Relaxed structures: Cmcm ZrGe2(010) on Amm2 BaTiO3(010)

3 cells of ZrGe2(010) on 2 of BaTiO3(010), with [100] along [100]; the film is strained by +4.2% and +0.7% in the plane and −1.7% along its normal. The learned potential PET-MAD placed the film on the substrate, for up to three pairs of terminations. DFT then relaxed up to 6 Å on each side of the interface, with the rest of the substrate held and the rest of the film rigid, and the same atoms of each slab alone.

The interface (14 Ba, 24 Ge, 42 O, 14 Ti and 12 Zr atoms), relaxed in r2SCAN+rVV10:
106
Lattice="3.9716 0 0 0 11.3665 0 0 0 48" pbc="T T F"
O 1.984 1.417 6.997
O 1.984 7.101 6.997
Ba 0.003 0.006 8.056
Ba 0.003 5.689 8.056
Ti 1.995 2.628 8.239
O 3.967 3.015 8.154
Ti 1.995 8.311 8.239
O 3.967 8.698 8.154
O 1.982 4.432 9.54
O 1.982 10.115 9.54
O 1.986 1.513 9.659
O 1.986 7.196 9.659
O 3.968 0.065 10.989
Ba 0.003 2.854 11.039
Ti 1.992 5.599 10.985
O 3.968 5.748 10.989
Ba 0.003 8.537 11.039
Ti 1.992 11.283 10.985
O 1.986 1.513 12.449
O 1.986 4.354 12.403
O 1.986 7.196 12.449
O 1.986 10.038 12.403
Ba 0 0.007 13.843
Ti 1.986 2.783 13.843
O 0 2.919 13.843
Ba 0 5.691 13.843
Ti 1.986 8.466 13.843
O 0 8.603 13.843
O 1.986 1.513 15.237
O 1.986 7.196 15.237
O 1.986 4.354 15.283
O 1.986 10.038 15.283
O 0 0.078 16.677
Ba 0 2.849 16.677
Ti 1.986 5.625 16.677
O 0 5.761 16.677
Ba 0 8.532 16.677
Ti 1.986 11.308 16.677
O 1.986 1.513 18.118
O 1.986 4.354 18.071
O 1.986 7.196 18.118
O 1.986 10.038 18.071
Ba 0 0.007 19.512
Ti 1.986 2.783 19.512
O 0 2.919 19.512
Ba 0 5.691 19.512
Ti 1.986 8.466 19.512
O 0 8.603 19.512
O 1.99 1.476 20.921
O 1.99 7.17 20.931
O 1.991 4.321 21.02
O 1.993 10.02 20.98
Ti 1.96 0.031 22.294
Ba 3.961 8.557 22.255
O 0.025 0.072 22.36
Ba 3.959 2.876 22.362
Ti 1.951 5.611 22.381
O 0.026 5.739 22.425
O 2.012 1.54 23.73
O 2.003 7.148 23.808
O 2.012 10.093 23.825
O 2.007 4.4 23.904
Ti 1.921 8.544 24.934
O 0.043 8.673 25.022
Ba 3.965 0.047 25.167
Ti 1.902 2.746 25.178
O 0.06 2.93 25.21
Ba 3.954 5.768 25.31
O 1.999 1.269 26.406
O 2.046 7.806 26.657
Zr 2.011 1.11 28.414
Ge 0.025 3.003 28.473
Zr 2.021 8.498 28.497
Zr 2.014 4.773 28.752
Ge 0.031 10.484 28.767
Ge 0.032 6.643 29.089
Ge 0.029 0.96 30.672
Ge 0.029 4.648 30.792
Ge 0.03 8.556 30.828
Zr 2.015 2.797 31.502
Zr 2.016 6.627 31.52
Zr 2.014 10.441 31.473
Ge 2.013 0.925 33.663
Ge 0.03 2.819 33.652
Ge 2.013 4.714 33.663
Ge 0.03 6.608 33.652
Ge 2.013 8.502 33.663
Ge 0.03 10.397 33.652
Zr 0.029 0.925 35.825
Zr 0.029 4.714 35.825
Zr 0.029 8.503 35.825
Ge 2.015 2.82 36.503
Ge 2.015 6.609 36.503
Ge 2.015 10.398 36.503
Ge 2.011 0.923 38.384
Ge 2.011 4.712 38.384
Ge 2.011 8.5 38.384
Zr 0.025 2.817 38.762
Zr 0.025 6.605 38.762
Zr 0.025 10.394 38.762
Ge 0.029 0.928 41.035
Ge 2.01 2.817 41.037
Ge 0.029 4.717 41.035
Ge 2.01 6.606 41.037
Ge 0.029 8.506 41.035
Ge 2.01 10.394 41.037

The strained slab of Cmcm ZrGe2(010) alone (24 Ge and 12 Zr atoms), relaxed in r2SCAN+rVV10:
36
Lattice="3.9716 0 0 0 11.3665 0 0 0 25.6" pbc="T T F"
Zr 2.014 0.842 6.64
Ge 0.028 2.736 6.552
Zr 2.014 4.631 6.64
Ge 0.028 6.525 6.552
Zr 2.014 8.419 6.64
Ge 0.028 10.314 6.552
Ge 0.028 0.843 8.676
Ge 0.028 4.632 8.676
Ge 0.028 8.421 8.676
Zr 2.014 2.737 9.476
Zr 2.014 6.526 9.476
Zr 2.014 10.315 9.476
Ge 2.012 0.843 11.635
Ge 0.029 2.737 11.624
Ge 2.012 4.632 11.635
Ge 0.029 6.526 11.624
Ge 2.012 8.421 11.635
Ge 0.029 10.315 11.624
Zr 0.028 0.843 13.797
Zr 0.028 4.632 13.797
Zr 0.028 8.421 13.797
Ge 2.014 2.738 14.475
Ge 2.014 6.527 14.475
Ge 2.014 10.316 14.475
Ge 2.009 0.841 16.356
Ge 2.009 4.63 16.356
Ge 2.009 8.419 16.356
Zr 0.024 2.735 16.735
Zr 0.024 6.524 16.735
Zr 0.024 10.312 16.735
Ge 0.028 0.847 19.008
Ge 2.009 2.735 19.009
Ge 0.028 4.636 19.008
Ge 2.009 6.524 19.009
Ge 0.028 8.425 19.008
Ge 2.009 10.313 19.009

The interface (14 Ba, 24 Ge, 42 O, 14 Ti and 12 Zr atoms), relaxed in r2SCAN+rVV10:
106
Lattice="3.9716 0 0 0 11.3665 0 0 0 48" pbc="T T F"
O 1.984 1.417 6.993
O 1.984 7.101 6.993
Ba 0.003 0.006 8.053
Ba 0.003 5.689 8.053
Ti 1.995 2.628 8.236
O 3.967 3.015 8.15
Ti 1.995 8.311 8.236
O 3.967 8.698 8.15
O 1.982 4.432 9.537
O 1.982 10.115 9.537
O 1.986 1.513 9.656
O 1.986 7.196 9.656
O 3.968 0.065 10.986
Ba 0.003 2.854 11.036
Ti 1.992 5.599 10.982
O 3.968 5.748 10.986
Ba 0.003 8.537 11.036
Ti 1.992 11.283 10.982
O 1.986 1.513 12.446
O 1.986 4.354 12.4
O 1.986 7.196 12.446
O 1.986 10.038 12.4
Ba 0 0.007 13.84
Ti 1.986 2.783 13.84
O 0 2.919 13.84
Ba 0 5.691 13.84
Ti 1.986 8.466 13.84
O 0 8.603 13.84
O 1.986 1.513 15.234
O 1.986 7.196 15.234
O 1.986 4.354 15.28
O 1.986 10.038 15.28
O 0 0.078 16.674
Ba 0 2.849 16.674
Ti 1.986 5.625 16.674
O 0 5.761 16.674
Ba 0 8.532 16.674
Ti 1.986 11.308 16.674
O 1.986 1.513 18.114
O 1.986 4.354 18.068
O 1.986 7.196 18.114
O 1.986 10.038 18.068
Ba 0 0.007 19.508
Ti 1.986 2.783 19.508
O 0 2.919 19.508
Ba 0 5.691 19.508
Ti 1.986 8.466 19.508
O 0 8.603 19.508
O 1.986 1.505 20.929
O 1.986 7.157 20.932
O 1.987 4.348 20.967
O 1.987 10.015 20.986
O 0.001 0.068 22.342
Ba 0.001 2.867 22.319
Ti 1.986 5.696 22.285
Ba 0.001 8.572 22.318
O 0.002 5.747 22.378
Ti 1.988 11.363 22.354
O 1.988 1.422 23.836
O 1.988 4.332 23.77
O 1.988 7.162 23.777
O 1.988 10.074 23.816
Ti 1.987 3.028 25.046
Ba 0.002 0.07 25.093
O 0.004 2.807 25.12
Ti 1.987 8.442 25.057
O 0.003 8.701 25.12
Ba 0.002 5.733 25.458
O 1.991 4.109 26.524
O 1.991 7.377 26.529
Ge 0.011 1.906 28.184
Ge 0.011 9.595 28.189
Zr 1.996 3.833 28.606
Ge 0.01 5.747 28.63
Zr 1.996 7.669 28.621
Zr 1.997 0.071 28.784
Ge 0.014 0.081 30.938
Ge 2 1.961 30.914
Ge 0.015 3.846 30.911
Ge 2.001 5.768 30.943
Ge 0.015 7.687 30.914
Ge 2 9.564 30.918
Zr 0.016 1.976 33.116
Zr 0.016 5.765 33.116
Zr 0.016 9.554 33.116
Ge 2.002 0.082 33.794
Ge 2.002 3.871 33.794
Ge 2.002 7.66 33.794
Ge 2.004 1.977 35.534
Ge 2.004 5.766 35.534
Ge 2.004 9.555 35.534
Zr 0.017 0.083 36.216
Zr 0.017 3.872 36.216
Zr 0.017 7.661 36.216
Ge 2.007 0.082 38.4
Ge 0.02 1.976 38.427
Ge 2.007 3.871 38.4
Ge 0.02 5.764 38.427
Ge 2.007 7.66 38.4
Ge 0.02 9.553 38.427
Zr 1.998 1.978 40.542
Zr 1.998 5.767 40.542
Zr 1.998 9.555 40.542
Ge 0.014 0.086 41.007
Ge 0.014 3.875 41.007
Ge 0.014 7.664 41.007

The strained slab of Cmcm ZrGe2(010) alone (24 Ge and 12 Zr atoms), relaxed in r2SCAN+rVV10:
36
Lattice="3.9716 0 0 0 11.3665 0 0 0 25.92" pbc="T T F"
Ge 0.031 1.987 6.514
Ge 0.031 5.776 6.514
Ge 0.031 9.565 6.514
Zr 2.017 0.093 7.077
Zr 2.016 3.881 7.077
Zr 2.016 7.67 7.077
Ge 0.032 0.092 9.23
Ge 2.018 1.986 9.241
Ge 0.032 3.88 9.23
Ge 2.018 5.775 9.241
Ge 0.032 7.669 9.23
Ge 2.018 9.564 9.241
Zr 0.031 1.986 11.409
Zr 0.031 5.775 11.409
Zr 0.031 9.564 11.409
Ge 2.017 0.092 12.087
Ge 2.017 3.881 12.087
Ge 2.017 7.67 12.087
Ge 2.019 1.988 13.827
Ge 2.019 5.776 13.827
Ge 2.019 9.565 13.827
Zr 0.032 0.093 14.509
Zr 0.032 3.882 14.509
Zr 0.032 7.671 14.509
Ge 2.022 0.092 16.693
Ge 0.035 1.986 16.72
Ge 2.022 3.881 16.693
Ge 0.035 5.775 16.72
Ge 2.022 7.67 16.693
Ge 0.035 9.563 16.72
Zr 2.013 1.988 18.835
Zr 2.013 5.777 18.835
Zr 2.013 9.566 18.835
Ge 0.029 0.096 19.3
Ge 0.029 3.885 19.3
Ge 0.029 7.674 19.3

The interface (14 Ba, 24 Ge, 42 O, 14 Ti and 12 Zr atoms), relaxed in r2SCAN+rVV10:
106
Lattice="3.9716 0 0 0 11.3665 0 0 0 48" pbc="T T F"
O 1.984 1.417 7.098
O 1.984 7.101 7.098
Ba 0.003 0.006 8.158
Ba 0.003 5.689 8.158
Ti 1.995 2.628 8.341
O 3.967 3.015 8.255
Ti 1.995 8.311 8.341
O 3.967 8.698 8.255
O 1.982 4.432 9.642
O 1.982 10.115 9.642
O 1.986 1.513 9.761
O 1.986 7.196 9.761
O 3.968 0.065 11.091
Ba 0.003 2.854 11.141
Ti 1.992 5.599 11.087
O 3.968 5.748 11.091
Ba 0.003 8.537 11.141
Ti 1.992 11.283 11.087
O 1.986 4.354 12.505
O 1.986 10.038 12.505
O 1.986 1.513 12.551
O 1.986 7.196 12.551
Ba 0 0.007 13.945
Ti 1.986 2.783 13.945
O 0 2.919 13.945
Ba 0 5.691 13.945
Ti 1.986 8.466 13.945
O 0 8.603 13.945
O 1.986 1.513 15.339
O 1.986 7.196 15.339
O 1.986 4.354 15.385
O 1.986 10.038 15.385
O 0 0.078 16.779
Ba 0 2.849 16.779
Ti 1.986 5.625 16.779
O 0 5.761 16.779
Ba 0 8.532 16.779
Ti 1.986 11.308 16.779
O 1.986 1.513 18.219
O 1.986 4.354 18.173
O 1.986 7.196 18.219
O 1.986 10.038 18.173
Ba 0 0.007 19.613
Ti 1.986 2.783 19.613
O 0 2.919 19.613
Ba 0 5.691 19.613
Ti 1.986 8.466 19.613
O 0 8.603 19.613
O 1.99 1.51 21.02
O 1.992 7.182 21.03
O 1.989 4.359 21.081
O 1.991 10.019 21.118
Ba 3.958 2.869 22.372
Ti 1.931 5.691 22.401
O 0.035 5.785 22.449
O 0.031 0.069 22.493
Ba 3.951 8.575 22.468
Ti 1.933 11.302 22.494
O 2.009 1.485 23.884
O 2.014 4.456 23.907
O 1.991 7.248 23.889
O 2.002 10.098 23.988
Ti 1.926 2.863 25.057
O 0.055 3.026 25.066
Ba 3.949 5.774 25.264
Ti 1.895 8.449 25.29
O 0.049 8.667 25.305
Ba 3.932 0.114 25.432
O 1.997 7.065 26.601
O 2.065 2.087 26.707
Ge 1.778 10.182 28.14
Ge 3.907 4.52 28.32
Ge 1.527 2.547 28.424
Ge 1.497 6.585 28.366
Ge 3.863 8.497 28.633
Ge 3.905 0.611 28.656
Zr 2.086 4.588 30.486
Zr 2.045 0.791 30.692
Zr 2.032 8.385 30.678
Ge 0.049 10.27 31.218
Ge 0.055 2.714 31.281
Ge 0.051 6.465 31.264
Ge 0.038 0.792 33.059
Ge 0.038 4.581 33.059
Ge 0.038 8.37 33.059
Zr 2.024 2.687 33.741
Zr 2.024 6.476 33.741
Zr 2.024 10.265 33.741
Ge 2.021 0.791 35.914
Ge 0.038 2.686 35.903
Ge 2.021 4.58 35.914
Ge 0.038 6.474 35.903
Ge 2.021 8.369 35.914
Ge 0.038 10.263 35.903
Zr 0.036 0.791 38.045
Zr 0.036 4.58 38.045
Zr 0.036 8.369 38.045
Ge 2.021 2.687 38.832
Ge 2.021 6.475 38.832
Ge 2.021 10.264 38.832
Zr 0.035 2.683 40.823
Zr 0.035 6.472 40.823
Zr 0.035 10.261 40.823
Ge 2.021 0.789 40.949
Ge 2.021 4.578 40.949
Ge 2.021 8.367 40.949

The strained slab of Cmcm ZrGe2(010) alone (24 Ge and 12 Zr atoms), relaxed in r2SCAN+rVV10:
36
Lattice="3.9716 0 0 0 11.3665 0 0 0 25.6" pbc="T T F"
Ge 3.959 4.549 6.167
Ge 1.975 10.226 6.348
Ge 3.964 0.783 6.521
Ge 3.963 8.29 6.486
Ge 1.977 2.605 6.586
Ge 1.977 6.469 6.61
Zr 1.977 0.734 8.834
Zr 1.977 4.536 8.769
Zr 1.977 8.347 8.826
Ge 3.963 2.644 9.245
Ge 3.963 6.434 9.239
Ge 3.963 10.223 9.271
Ge 3.963 0.75 11.127
Ge 3.963 4.539 11.127
Ge 3.963 8.328 11.127
Zr 1.977 2.645 11.809
Zr 1.977 6.434 11.809
Zr 1.977 10.223 11.809
Ge 1.974 0.749 13.982
Ge 3.963 2.643 13.971
Ge 1.974 4.538 13.982
Ge 3.963 6.432 13.971
Ge 1.974 8.327 13.982
Ge 3.963 10.221 13.971
Zr 3.961 0.749 16.113
Zr 3.961 4.538 16.113
Zr 3.961 8.327 16.113
Ge 1.975 2.644 16.899
Ge 1.975 6.433 16.899
Ge 1.975 10.222 16.899
Zr 3.959 2.641 18.891
Zr 3.959 6.43 18.891
Zr 3.959 10.219 18.891
Ge 1.974 0.747 19.016
Ge 1.974 4.536 19.016
Ge 1.974 8.325 19.016
